Relaxed point defects in Si19Te8 (R3c)

Each is one defect in a periodic cell, named by the atoms that it adds and removes. Nearby atoms may have rearranged, and its site needn't be the most stable one. Unless it was free, the lattice is the bulk crystal's, which may come from another functional.

One interstitial Si atom (Si39Te16, charge +3, atomic moments summing to 0.5 μB), loosely relaxed in r2SCAN:
55
Lattice="-7.4274 4.2882 6.1393 -7.4274 -4.2882 -6.1393 0 -8.5764 6.1393" pbc="T T T"
Te -7.391 -4.3 -3.519
Si -6.503 -7.52 -2.211
Si -10.587 -3.536 -2.148
Si -5.124 -1.891 -2.081
Si -7.245 -10.829 -1.011
Si -8.462 -6.947 -1.016
Si -4.988 -3.985 -0.931
Si -8.907 -2.425 -0.822
Si -12.781 -1.234 -0.519
Si -1.997 -1.122 -0.48
Te -7.397 -4.405 -0.02
Si -14.78 -0.094 0.029
Si -6.498 -9.663 0.894
Te -5.493 -7.433 0.951
Si -3.777 -4.345 1.114
Te -11.11 -4.214 1.1
Si -9.204 -1.089 1.114
Si -9.355 -7.351 1.169
Te -5.515 -0.966 1.213
Si -2.482 -2.395 1.481
Si -11.477 -1.594 1.466
Si -8.539 -9.413 2.011
Si -9.378 -5.446 2.623
Si -7.537 -1.837 2.613
Si -5.154 -4.809 3.017
Si -7.421 -4.161 3.035
Si -12.406 -1.473 3.631
Si -2.451 -1.492 3.651
Si -12.991 -5.418 3.925
Si -7.396 -9.893 3.96
Te -9.254 1.059 4.12
Si -3.58 -8.636 4.191
Te -11.186 -8.425 4.192
Si -5.505 1.18 4.173
Te -1.89 -5.277 4.386
Te -7.396 -7.386 4.548
Te -10.218 -2.689 4.537
Te -4.659 -2.676 4.52
Si -7.142 -0.508 4.541
Si -4.837 -6.63 4.58
Si -10.742 -5.348 4.567
Te -7.428 -4.254 5.677
Si -4.857 -5.758 6.748
Si -9.919 -5.686 6.736
Si -7.514 -1.395 6.668
Si -4.218 -3.52 6.936
Si -8.359 -7.439 6.993
Si -9.757 -1.934 7.003
Te -7.41 1.058 7.606
Te -12.031 -6.981 7.737
Te -2.731 -7.045 7.656
Si -6.311 -6.949 8.119
Si -5.888 -2.313 8.061
Si -9.847 -3.929 8.277
Te -7.366 -4.282 9.069

One interstitial Si atom (Si39Te16, charge -1, atomic moments summing to 0.4 μB), loosely relaxed in r2SCAN:
55
Lattice="-7.4274 4.2882 6.1393 -7.4274 -4.2882 -6.1393 0 -8.5764 6.1393" pbc="T T T"
Te -7.462 -4.294 -3.53
Si -6.504 -7.486 -2.272
Si -5.125 -1.934 -2.218
Si -10.587 -3.411 -2.145
Si -8.389 -6.631 -0.996
Si -4.891 -3.969 -0.989
Si -8.879 -2.319 -0.894
Si -2.132 -1.099 -0.466
Si -7.437 -10.516 -0.446
Si -12.933 -1.244 -0.392
Te -7.389 -4.342 -0.027
Te -4.983 -8.042 0.526
Si -9.25 -7.331 1.12
Si -3.869 -4.353 1.138
Si -9.172 -1.093 1.148
Te -11.089 -4.139 1.204
Te -5.542 -1.078 1.228
Si -3.144 -2.098 1.48
Si -11.503 -1.085 1.518
Si -8.25 -9.445 1.56
Si -6.758 -6.937 1.739
Si -9.474 -5.499 2.625
Si -5.465 -5.266 2.693
Si -7.864 -1.946 2.932
Si -7.503 -4.24 3.2
Si -2.475 -1.338 3.621
Si -7.39 -9.964 3.692
Si -12.296 -1.496 3.668
Si -3.635 -8.637 4.135
Te -11.193 -8.522 4.216
Si -13.149 -5.427 4.214
Te -1.999 -5.379 4.238
Si -5.513 1.214 4.2
Te -9.263 1.065 4.274
Si -10.844 -5.936 4.539
Te -10.09 -2.601 4.498
Te -7.329 -7.519 4.555
Si -4.667 -6.53 4.568
Te -4.676 -2.578 4.595
Si -6.689 -0.817 4.658
Te -7.48 -4.321 5.766
Si -0.066 -8.573 6.117
Si -9.8 -5.799 6.672
Si -4.946 -5.61 6.732
Si -7.451 -1.255 6.828
Si -8.239 -7.511 7.047
Si -4.252 -3.37 7.03
Si -9.707 -1.852 7.017
Te -12.048 -7.039 7.615
Te -2.821 -6.933 7.645
Te -7.454 1.158 7.628
Si -10.046 -3.944 8.121
Si -6.425 -6.592 8.267
Si -5.98 -2.326 8.283
Te -7.478 -4.31 9.168

One interstitial Si atom (Si39Te16, charge -3, atomic moments summing to 0.4 μB), loosely relaxed in r2SCAN:
55
Lattice="-7.4274 4.2882 6.1393 -7.4274 -4.2882 -6.1393 0 -8.5764 6.1393" pbc="T T T"
Te -7.456 -4.276 -3.506
Si -6.496 -7.48 -2.259
Si -10.613 -3.45 -2.191
Si -5.132 -1.923 -2.171
Si -4.868 -3.953 -0.982
Si -8.954 -2.274 -0.927
Si -8.218 -6.578 -0.759
Si -7.427 -10.455 -0.405
Si -12.938 -1.223 -0.41
Si -2.157 -1.051 -0.394
Te -7.434 -4.194 -0.01
Te -4.785 -7.951 0.416
Si -9.472 -7.388 1.096
Si -9.189 -1.089 1.138
Si -3.894 -4.37 1.158
Te -11.101 -4.135 1.206
Te -5.543 -1.089 1.219
Si -6.799 -7.032 1.436
Si -3.142 -2.101 1.549
Si -11.518 -1.057 1.512
Si -7.967 -9.153 1.579
Si -9.487 -5.544 2.593
Si -5.561 -5.412 2.602
Si -7.882 -1.965 2.92
Si -7.532 -4.275 3.151
Si -7.404 -9.964 3.702
Si -12.293 -1.48 3.672
Si -2.421 -1.384 3.713
Si -3.638 -8.641 4.146
Te -11.158 -8.562 4.173
Si -13.126 -5.409 4.242
Te -2.012 -5.427 4.239
Si -5.533 1.196 4.201
Te -9.271 1.107 4.315
Si -4.684 -6.547 4.535
Si -10.837 -5.982 4.526
Te -10.038 -2.552 4.461
Te -7.364 -7.518 4.57
Te -4.674 -2.607 4.607
Si -6.698 -0.835 4.652
Te -7.493 -4.324 5.738
Si -0.06 -8.534 6.142
Si -9.785 -5.798 6.662
Si -4.915 -5.724 6.751
Si -7.461 -1.25 6.832
Si -8.249 -7.523 7.015
Si -4.365 -3.454 7.046
Si -9.72 -1.857 7.025
Te -12.053 -7.013 7.628
Te -2.805 -6.968 7.63
Te -7.455 1.163 7.65
Si -10.01 -3.963 8.139
Si -6.449 -6.633 8.275
Si -6.006 -2.309 8.304
Te -7.456 -4.33 9.192

One interstitial Te atom (Si38Te17, charge +2), loosely relaxed in r2SCAN:
55
Lattice="-7.4274 4.2882 6.1393 -7.4274 -4.2882 -6.1393 0 -8.5764 6.1393" pbc="T T T"
Te -7.456 -4.29 -3.498
Si -6.592 -7.52 -2.283
Si -10.646 -3.471 -2.142
Si -5.129 -1.929 -2.098
Si -8.664 -7.152 -1.184
Si -9.283 -1.802 -1.15
Si -5.064 -3.96 -0.874
Si -7.379 -10.516 -0.484
Si -2.023 -1.078 -0.46
Si -12.847 -1.255 -0.415
Te -7.487 -4.128 -0.078
Si -14.817 0.01 0.019
Te -5.036 -8.777 0.959
Si -9.36 -7.376 1.099
Te -11.173 -4.2 1.091
Si -9.177 -1.061 1.122
Te -6.485 -6.513 1.215
Si -3.842 -4.316 1.16
Te -5.441 -1.038 1.203
Si -8.299 -9.507 1.509
Si -2.83 -2.217 1.472
Si -11.476 -1.598 1.53
Si -9.434 -5.444 2.582
Si -7.482 -1.82 2.614
Si -5.259 -4.826 2.996
Si -7.497 -4.104 3.114
Si -7.403 -9.93 3.647
Si -2.381 -1.349 3.588
Si -12.478 -1.462 3.679
Si -13.121 -5.419 4.138
Si -3.608 -8.649 4.188
Te -1.951 -5.342 4.212
Te -9.192 1.074 4.171
Si -5.548 1.21 4.195
Te -11.133 -8.531 4.272
Te -7.372 -7.437 4.505
Si -4.845 -6.6 4.58
Si -10.776 -5.32 4.569
Te -10.293 -2.668 4.586
Te -4.674 -2.594 4.564
Si -7.101 -0.532 4.583
Te -7.478 -4.225 5.716
Si -9.622 -5.653 6.614
Si -4.887 -5.697 6.751
Si -7.54 -1.353 6.752
Si -8.212 -7.463 6.988
Si -4.277 -3.447 6.963
Si -9.801 -1.903 7.077
Te -2.807 -6.992 7.64
Te -7.526 1.11 7.598
Te -11.829 -7.156 7.844
Si -10.01 -3.991 8.211
Si -5.964 -2.317 8.211
Si -6.42 -6.573 8.264
Te -7.4 -4.281 9.168

One interstitial Te atom (Si38Te17, charge +4), relaxed in r2SCAN:
55
Lattice="-7.4274 4.2882 6.1393 -7.4274 -4.2882 -6.1393 0 -8.5764 6.1393" pbc="T T T"
Te -7.475 -4.309 -3.594
Si -5.161 -1.899 -2.328
Si -6.484 -7.435 -2.177
Si -10.659 -3.484 -2.18
Si -8.402 -6.623 -0.989
Si -4.996 -3.911 -0.977
Si -9.027 -2.207 -0.955
Si -12.904 -1.211 -0.459
Si -2.115 -0.999 -0.526
Si -7.316 -10.489 -0.436
Te -7.439 -4.282 -0.052
Te -5.146 -7.668 0.509
Si -9.4 -7.393 1.044
Si -3.789 -4.306 1.039
Te -11.207 -4.197 1.096
Si -9.3 -1.098 1.18
Si -2.503 -2.347 1.431
Si -8.416 -9.531 1.456
Te -5.632 -1.349 1.451
Si -11.609 -1.003 1.514
Si -9.552 -5.531 2.51
Te -6.666 -7.322 2.725
Si -7.868 -1.976 2.83
Si -5.133 -4.658 2.985
Si -7.514 -4.328 2.956
Si -7.467 -10.394 3.44
Si -2.479 -1.402 3.611
Si -12.325 -1.439 3.678
Te -11.124 -8.564 4.148
Si -3.673 -8.587 4.06
Te -1.81 -5.276 4.141
Si -13.105 -5.394 4.157
Te -9.343 1.043 4.169
Si -5.556 1.23 4.185
Si -4.171 -6.277 4.494
Si -10.814 -5.961 4.499
Te -10.205 -2.72 4.514
Te -4.723 -2.515 4.538
Si -7.152 -0.52 4.558
Te -7.462 -4.529 5.579
Te -6.654 -8.194 5.667
Si -9.742 -5.755 6.585
Si -5.082 -5.647 6.615
Si -7.514 -1.246 6.75
Si -4.303 -3.437 6.931
Si -9.743 -1.879 6.955
Te -12.068 -6.965 7.537
Si -8.466 -7.451 7.569
Te -2.931 -7.043 7.601
Te -7.412 1.165 7.601
Si -10.011 -3.948 8.075
Si -5.925 -2.207 8.159
Si -6.494 -6.404 8.364
Te -7.498 -4.141 9.143
Si -7.458 -4.24 12.106

One interstitial Te atom (Si38Te17, charge -2), loosely relaxed in r2SCAN:
55
Lattice="-7.4274 4.2882 6.1393 -7.4274 -4.2882 -6.1393 0 -8.5764 6.1393" pbc="T T T"
Te -7.429 -4.387 -3.545
Si -6.603 -7.545 -2.458
Si -10.643 -3.533 -2.138
Si -5.283 -1.778 -1.426
Si -8.449 -6.859 -1.048
Si -5.107 -4.086 -0.927
Si -9.008 -2.377 -0.863
Si -12.847 -1.187 -0.587
Si -2 -1.187 -0.407
Si -7.091 -10.536 -0.248
Te -5.529 -7.049 -0.115
Te -7.566 -4.39 -0.038
Si -9.281 -7.462 1.136
Si -3.851 -4.482 1.07
Te -11.056 -4.258 1.149
Si -9.229 -1.115 1.136
Te -5.532 -1.173 1.15
Si -11.566 -1.008 1.379
Si -2.77 -2.383 1.488
Si -8.118 -9.492 1.697
Te -5.459 -7.96 2.405
Si -9.373 -5.614 2.63
Si -7.691 -2.037 2.688
Si -5.169 -5.214 2.944
Si -7.41 -4.355 3.119
Si -12.527 -1.426 3.461
Si -2.614 -1.526 3.681
Si -7.471 -9.885 3.92
Te -11.22 -8.436 4.115
Si -13.112 -5.377 4.096
Si -5.557 1.177 4.148
Te -9.207 1.016 4.155
Te -10.152 -2.691 4.33
Si -3.577 -8.707 4.368
Te -1.786 -5.317 4.364
Si -10.781 -5.402 4.544
Si -7.018 -0.687 4.523
Te -4.737 -2.683 4.574
Te -7.551 -7.451 4.713
Si -4.137 -6.373 4.74
Te -7.46 -4.299 5.713
Si -7.389 4.25 6.11
Si -7.57 -1.472 6.671
Si -10.059 -5.774 6.776
Si -4.854 -5.674 6.835
Si -9.849 -2.047 6.838
Si -8.412 -7.454 7.107
Si -4.206 -3.453 7.098
Te -7.599 1.024 7.478
Te -12.164 -6.966 7.665
Te -2.726 -6.975 7.721
Si -6.494 -6.562 8.249
Si -5.954 -2.295 8.197
Si -10.136 -3.958 8.295
Te -7.479 -4.277 9.141

One interstitial Te atom (Si38Te17, charge +3, atomic moments summing to 0.6 μB), relaxed in r2SCAN:
55
Lattice="-7.4274 4.2882 6.1393 -7.4274 -4.2882 -6.1393 0 -8.5764 6.1393" pbc="T T T"
Te -7.477 -4.308 -3.596
Si -5.181 -1.895 -2.321
Si -6.484 -7.433 -2.165
Si -10.669 -3.49 -2.206
Si -8.407 -6.623 -0.977
Si -4.998 -3.907 -0.966
Si -9.05 -2.231 -0.958
Si -12.905 -1.216 -0.453
Si -2.118 -0.987 -0.527
Si -7.326 -10.479 -0.424
Te -7.447 -4.295 -0.044
Te -5.11 -7.621 0.494
Si -3.783 -4.299 1.046
Si -9.408 -7.409 1.056
Te -11.229 -4.217 1.138
Si -9.299 -1.105 1.174
Si -2.504 -2.338 1.426
Si -8.421 -9.534 1.483
Te -5.611 -1.344 1.471
Si -11.61 -0.987 1.518
Si -9.545 -5.544 2.522
Te -6.679 -7.357 2.689
Si -7.867 -1.989 2.826
Si -5.137 -4.652 2.981
Si -7.504 -4.334 2.961
Si -7.492 -10.383 3.466
Si -2.478 -1.404 3.609
Si -12.327 -1.434 3.681
Si -3.687 -8.581 4.054
Te -1.816 -5.287 4.142
Te -11.115 -8.566 4.163
Si -13.105 -5.386 4.166
Te -9.332 1.057 4.161
Si -5.56 1.233 4.181
Si -4.193 -6.271 4.491
Si -10.813 -5.962 4.507
Te -10.189 -2.703 4.504
Te -4.718 -2.508 4.538
Si -7.149 -0.524 4.553
Te -6.658 -8.245 5.635
Te -7.459 -4.517 5.587
Si -9.733 -5.758 6.585
Si -5.082 -5.648 6.617
Si -7.509 -1.246 6.748
Si -4.309 -3.45 6.932
Si -9.739 -1.876 6.951
Si -8.436 -7.465 7.523
Te -12.066 -6.959 7.543
Te -2.938 -7.057 7.575
Te -7.412 1.168 7.608
Si -10.011 -3.944 8.069
Si -5.894 -2.173 8.152
Si -6.491 -6.401 8.357
Te -7.491 -4.134 9.135
Si -7.457 -4.233 12.099

One interstitial Te atom (Si38Te17, charge +1, atomic moments summing to 0.6 μB), loosely relaxed in r2SCAN:
55
Lattice="-7.4274 4.2882 6.1393 -7.4274 -4.2882 -6.1393 0 -8.5764 6.1393" pbc="T T T"
Te -7.458 -4.286 -3.513
Si -6.595 -7.511 -2.268
Si -5.104 -1.959 -2.179
Si -10.632 -3.453 -2.149
Si -8.662 -7.12 -1.177
Si -9.171 -1.9 -1.108
Si -5.129 -3.945 -0.866
Si -7.387 -10.509 -0.473
Si -2.021 -1.081 -0.459
Si -12.827 -1.235 -0.423
Te -7.576 -4.049 -0.12
Te -5.079 -8.799 1.069
Si -9.353 -7.356 1.099
Si -3.863 -4.31 1.146
Te -11.18 -4.189 1.111
Si -9.165 -1.058 1.125
Te -6.422 -6.497 1.16
Te -5.441 -1.03 1.207
Si -8.303 -9.485 1.504
Si -2.843 -2.213 1.47
Si -11.469 -1.543 1.547
Si -9.443 -5.437 2.588
Si -7.477 -1.821 2.623
Si -5.279 -4.853 2.966
Si -7.504 -4.107 3.108
Si -7.376 -9.937 3.616
Si -2.401 -1.346 3.586
Si -12.484 -1.456 3.697
Si -3.606 -8.668 4.176
Si -13.127 -5.411 4.162
Te -1.954 -5.324 4.213
Te -9.173 1.068 4.189
Si -5.535 1.22 4.2
Te -11.132 -8.525 4.259
Te -7.362 -7.448 4.495
Si -4.843 -6.609 4.571
Si -10.787 -5.344 4.583
Te -10.306 -2.679 4.598
Te -4.684 -2.598 4.568
Si -7.071 -0.541 4.592
Te -7.485 -4.234 5.713
Si -14.814 -8.565 6.148
Si -9.656 -5.69 6.63
Si -4.899 -5.683 6.738
Si -7.544 -1.351 6.762
Si -8.196 -7.466 6.976
Si -4.273 -3.435 6.97
Si -9.813 -1.908 7.075
Te -2.813 -6.972 7.639
Te -7.529 1.108 7.607
Te -11.781 -7.261 7.818
Si -10.019 -4.002 8.207
Si -5.961 -2.306 8.226
Si -6.416 -6.567 8.268
Te -7.403 -4.278 9.164

Si in place of one Te atom (Si39Te15, charge +2), loosely relaxed in r2SCAN:
54
Lattice="-7.4274 4.2882 6.1393 -7.4274 -4.2882 -6.1393 0 -8.5764 6.1393" pbc="T T T"
Si -7.437 -4.318 -6.091
Si -7.674 -4.934 -3.817
Si -6.548 -7.471 -2.158
Si -10.619 -3.442 -2.173
Si -5.134 -1.932 -2.175
Si -8.418 -6.588 -0.97
Si -4.965 -3.998 -0.979
Si -8.929 -2.24 -0.998
Si -12.849 -1.194 -0.455
Si -2.05 -1.147 -0.49
Si -7.366 -10.553 -0.398
Te -7.424 -4.284 -0.107
Te -5.654 -7.533 1.136
Si -9.297 -7.345 1.119
Si -3.832 -4.38 1.109
Si -9.14 -1.095 1.106
Te -5.471 -1.032 1.127
Te -11.135 -4.185 1.163
Si -7.837 -9.192 1.524
Si -3.078 -2.145 1.471
Si -11.473 -1.359 1.513
Si -9.426 -5.483 2.619
Si -5.347 -5.394 2.64
Si -7.452 -1.899 2.593
Si -7.413 -4.24 2.983
Si -12.28 -1.571 3.722
Si -2.569 -1.401 3.682
Si -7.354 -9.76 3.754
Si -3.59 -8.682 4.157
Te -11.149 -8.451 4.25
Si -13.16 -5.422 4.19
Te -1.912 -5.392 4.245
Te -9.209 1.008 4.17
Si -5.529 1.256 4.168
Si -7.053 -0.546 4.525
Te -7.345 -7.387 4.603
Si -4.4 -6.478 4.581
Si -10.834 -5.638 4.575
Te -10.202 -2.791 4.577
Te -4.663 -2.711 4.577
Te -7.405 -4.213 5.611
Si -7.463 -1.747 6.496
Si -10.049 -5.851 6.778
Si -4.722 -5.737 6.805
Si -8.308 -7.441 6.993
Si -4.189 -3.454 7.008
Si -9.744 -1.932 7.017
Te -12.158 -7.084 7.669
Te -2.625 -6.969 7.709
Te -7.426 1.201 7.72
Si -6.427 -6.552 8.21
Si -9.916 -3.996 8.216
Si -5.882 -2.229 8.179
Te -7.433 -4.283 9.104

Si in place of one Te atom (Si39Te15, charge +4), relaxed in r2SCAN:
54
Lattice="-7.4274 4.2882 6.1393 -7.4274 -4.2882 -6.1393 0 -8.5764 6.1393" pbc="T T T"
Si -6.498 -7.431 -2.185
Si -10.608 -3.422 -2.204
Si -5.176 -1.974 -2.138
Si -8.362 -6.578 -0.969
Si -9.031 -2.141 -1.002
Si -4.953 -4.025 -0.949
Si -2.125 -1.256 -0.586
Si -7.382 -10.52 -0.489
Si -12.842 -1.3 -0.422
Te -7.438 -4.264 -0.13
Te -5.582 -7.59 1.102
Si -9.25 -7.408 1.098
Si -3.81 -4.456 1.114
Si -9.161 -1.099 1.148
Te -5.494 -1.024 1.12
Te -11.093 -4.269 1.24
Si -7.858 -9.29 1.516
Si -3.19 -2.184 1.524
Si -11.519 -1.103 1.576
Si -1.161 -0.606 1.684
Si -5.343 -5.484 2.606
Si -7.481 -1.97 2.637
Si -9.355 -5.627 2.692
Si -7.383 -4.326 2.941
Si -2.596 -1.414 3.746
Si -7.382 -9.772 3.77
Si -12.168 -1.594 3.781
Si -3.683 -8.692 4.193
Si -13.085 -5.357 4.215
Te -1.944 -5.345 4.201
Si -5.509 1.194 4.166
Te -11.124 -8.521 4.278
Te -9.231 0.888 4.262
Te -7.372 -7.394 4.599
Si -4.397 -6.458 4.589
Si -10.759 -5.539 4.641
Te -10.086 -2.799 4.617
Te -4.691 -2.709 4.588
Si -6.787 -0.763 4.582
Te -7.271 -4.222 5.696
Si -5.076 -5.568 6.668
Si -10.071 -5.896 6.845
Si -7.385 -1.339 6.771
Si -8.322 -7.469 7.006
Si -4.15 -3.455 7.069
Si -9.646 -1.947 7.11
Te -7.331 1.183 7.644
Te -12.216 -7.093 7.677
Te -2.671 -6.897 7.711
Si -5.496 -1.794 8.093
Si -6.482 -6.589 8.273
Si -10.013 -4.028 8.259
Te -7.478 -4.282 9.051
Si -7.422 -4.327 11.709

Si in place of one Te atom (Si39Te15, charge -2), loosely relaxed in r2SCAN:
54
Lattice="-7.4274 4.2882 6.1393 -7.4274 -4.2882 -6.1393 0 -8.5764 6.1393" pbc="T T T"
Si -7.429 -4.311 -6.119
Te -7.431 -4.304 -3.509
Si -6.625 -7.448 -2.198
Si -10.561 -3.426 -2.198
Si -5.118 -2.008 -2.18
Si -8.336 -6.375 -0.883
Si -5.189 -4.04 -0.877
Si -8.778 -2.479 -0.879
Si -12.858 -1.216 -0.453
Si -7.377 -10.548 -0.429
Si -2.039 -1.152 -0.45
Si -7.422 -4.308 -0.1
Te -5.669 -7.57 1.116
Si -9.339 -7.384 1.065
Si -3.819 -4.412 1.067
Si -9.157 -1.109 1.073
Te -11.133 -4.197 1.158
Te -5.471 -1.069 1.205
Si -8.08 -9.371 1.537
Si -2.677 -2.36 1.529
Si -11.5 -1.088 1.529
Si -7.431 -4.304 2.307
Si -9.435 -5.536 2.564
Si -5.361 -5.422 2.563
Si -7.503 -1.951 2.578
Si -7.369 -9.938 3.727
Si -12.375 -1.501 3.688
Si -2.558 -1.418 3.71
Si -3.618 -8.725 4.192
Te -11.255 -8.402 4.225
Si -13.148 -5.367 4.197
Te -9.092 1.051 4.192
Si -5.49 1.189 4.185
Te -1.98 -5.486 4.25
Te -7.355 -7.464 4.525
Te -10.189 -2.734 4.5
Te -4.706 -2.695 4.525
Si -4.628 -6.58 4.566
Si -10.783 -5.439 4.57
Si -6.812 -0.793 4.573
Te -7.432 -4.303 5.706
Si -9.807 -5.739 6.694
Si -4.958 -5.651 6.722
Si -7.495 -1.489 6.717
Si -8.258 -7.487 6.944
Si -4.256 -3.426 6.964
Si -9.761 -1.986 6.972
Te -12.028 -7.004 7.62
Te -2.767 -6.915 7.644
Te -7.517 1.035 7.64
Si -6.437 -6.635 8.244
Si -9.87 -4.004 8.268
Si -5.921 -2.294 8.255
Te -7.428 -4.324 9.17

Si in place of one Te atom (Si39Te15, charge +1, atomic moments summing to 0.5 μB), loosely relaxed in r2SCAN:
54
Lattice="-7.4274 4.2882 6.1393 -7.4274 -4.2882 -6.1393 0 -8.5764 6.1393" pbc="T T T"
Si -7.412 -4.358 -6.009
Si -7.454 -5.009 -3.735
Si -10.615 -3.453 -2.228
Si -5.153 -1.916 -2.167
Si -6.57 -7.544 -2.086
Si -8.446 -6.628 -0.951
Si -5.027 -4.005 -0.998
Si -9.039 -2.131 -1.043
Si -12.827 -1.238 -0.459
Si -2.038 -1.145 -0.459
Si -7.311 -10.593 -0.343
Te -7.476 -4.263 -0.119
Te -5.658 -7.531 1.129
Si -9.317 -7.353 1.143
Si -3.843 -4.399 1.066
Si -9.171 -1.104 1.126
Te -5.459 -1.039 1.127
Te -11.142 -4.23 1.167
Si -7.803 -9.167 1.526
Si -3.058 -2.185 1.466
Si -11.482 -1.573 1.507
Si -5.335 -5.389 2.633
Si -7.445 -1.902 2.579
Si -9.398 -5.491 2.66
Si -7.397 -4.234 2.962
Si -12.737 -1.365 3.492
Si -2.254 -1.281 3.501
Si -7.373 -9.734 3.76
Si -5.528 1.225 4.149
Si -3.579 -8.685 4.176
Si -13.116 -5.462 4.224
Te -9.19 1.007 4.179
Te -11.124 -8.503 4.295
Te -1.896 -5.427 4.295
Si -7.027 -0.575 4.523
Te -7.378 -7.365 4.612
Si -4.382 -6.476 4.581
Si -10.777 -5.349 4.62
Te -10.274 -2.725 4.556
Te -4.613 -2.674 4.58
Te -7.345 -4.159 5.576
Si -7.454 -1.715 6.522
Si -10.084 -5.842 6.804
Si -4.724 -5.742 6.801
Si -8.347 -7.437 7.014
Si -4.199 -3.463 6.984
Si -9.747 -1.955 6.982
Te -12.169 -7.065 7.675
Te -2.642 -6.982 7.664
Te -7.527 1.086 7.777
Si -6.431 -6.57 8.201
Si -9.895 -3.993 8.236
Si -5.863 -2.236 8.194
Te -7.417 -4.293 9.113

Si in place of one Te atom (Si39Te15, charge +3, atomic moments summing to 0.5 μB), loosely relaxed in r2SCAN:
54
Lattice="-7.4274 4.2882 6.1393 -7.4274 -4.2882 -6.1393 0 -8.5764 6.1393" pbc="T T T"
Si -8.422 -4.778 -4.367
Si -6.514 -7.441 -2.194
Si -10.624 -3.445 -2.218
Si -5.168 -1.971 -2.136
Si -8.376 -6.562 -0.998
Si -4.967 -4.038 -0.961
Si -9.067 -2.113 -1.034
Si -7.383 -10.515 -0.493
Si -2.113 -1.24 -0.535
Si -12.849 -1.296 -0.428
Te -7.453 -4.263 -0.157
Te -5.634 -7.584 1.093
Si -9.26 -7.392 1.08
Si -3.838 -4.449 1.112
Si -9.165 -1.117 1.147
Te -5.492 -1.059 1.13
Te -11.123 -4.277 1.257
Si -7.836 -9.25 1.498
Si -3.158 -2.188 1.494
Si -11.522 -1.121 1.562
Si -5.363 -5.488 2.606
Si -7.474 -1.983 2.62
Si -9.361 -5.61 2.682
Si -7.385 -4.324 3.014
Si -7.384 -9.782 3.747
Si -2.56 -1.403 3.66
Si -12.189 -1.601 3.76
Si -3.65 -8.703 4.186
Si -13.088 -5.361 4.208
Te -1.962 -5.365 4.209
Si -5.518 1.19 4.162
Te -11.127 -8.53 4.295
Te -9.214 0.919 4.252
Te -7.381 -7.416 4.604
Si -4.404 -6.479 4.572
Si -10.758 -5.495 4.644
Te -10.114 -2.798 4.626
Te -4.667 -2.661 4.585
Si -6.824 -0.751 4.562
Te -7.322 -4.248 5.698
Si -5.096 -5.562 6.636
Si -7.403 -1.355 6.747
Si -10.047 -5.892 6.84
Si -8.323 -7.487 7.017
Si -4.161 -3.45 7.026
Si -9.666 -1.946 7.131
Te -12.206 -7.095 7.673
Te -2.648 -6.942 7.699
Te -7.352 1.177 7.65
Si -5.534 -1.836 8.091
Si -6.472 -6.596 8.257
Si -9.903 -4.048 8.285
Te -7.427 -4.309 9.11
Si -7.421 -4.31 11.891

Te in place of one Si atom (Si37Te17, charge +2), relaxed in r2SCAN:
54
Lattice="-7.4274 4.2882 6.1393 -7.4274 -4.2882 -6.1393 0 -8.5764 6.1393" pbc="T T T"
Te -7.458 -4.317 -3.513
Si -6.516 -7.474 -2.234
Si -10.624 -3.414 -2.203
Si -5.128 -1.952 -2.144
Si -1.575 -0.956 -1.267
Si -8.379 -6.686 -0.953
Si -8.957 -2.244 -0.96
Si -5.044 -4.015 -0.949
Si -7.386 -10.555 -0.479
Si -12.819 -1.193 -0.443
Te -7.47 -4.324 -0.048
Si -14.775 0.009 0.074
Te -5.541 -7.523 1.147
Si -9.28 -7.446 1.115
Si -3.919 -4.541 1.087
Si -9.166 -1.095 1.139
Te -11.146 -4.304 1.224
Te -5.578 -1.099 1.166
Te -2.825 -2.201 1.431
Si -8.156 -9.501 1.532
Si -11.508 -0.979 1.543
Si -9.407 -5.636 2.664
Si -5.385 -5.412 2.706
Si -7.563 -1.983 2.677
Si -7.468 -4.327 3.118
Si -7.372 -9.92 3.707
Si -12.3 -1.512 3.679
Si -2.634 -1.413 3.898
Si -3.625 -8.659 4.105
Te -11.115 -8.504 4.22
Si -13.12 -5.405 4.205
Te -9.223 0.884 4.216
Si -5.531 1.231 4.192
Te -1.977 -5.389 4.273
Te -10.181 -2.753 4.504
Te -7.337 -7.48 4.583
Si -4.555 -6.537 4.641
Si -10.825 -5.819 4.58
Te -4.731 -2.693 4.607
Si -6.909 -0.686 4.574
Te -7.445 -4.296 5.718
Si -9.89 -5.785 6.704
Si -7.438 -1.371 6.743
Si -4.911 -5.673 6.809
Si -9.71 -1.934 6.93
Si -8.267 -7.477 7.01
Si -4.187 -3.463 7.007
Te -12.071 -6.993 7.65
Te -2.773 -6.985 7.644
Te -7.412 1.086 7.624
Si -10.353 -3.907 8.024
Si -5.553 -1.849 8.068
Si -6.5 -6.517 8.308
Te -7.577 -4.281 9.073
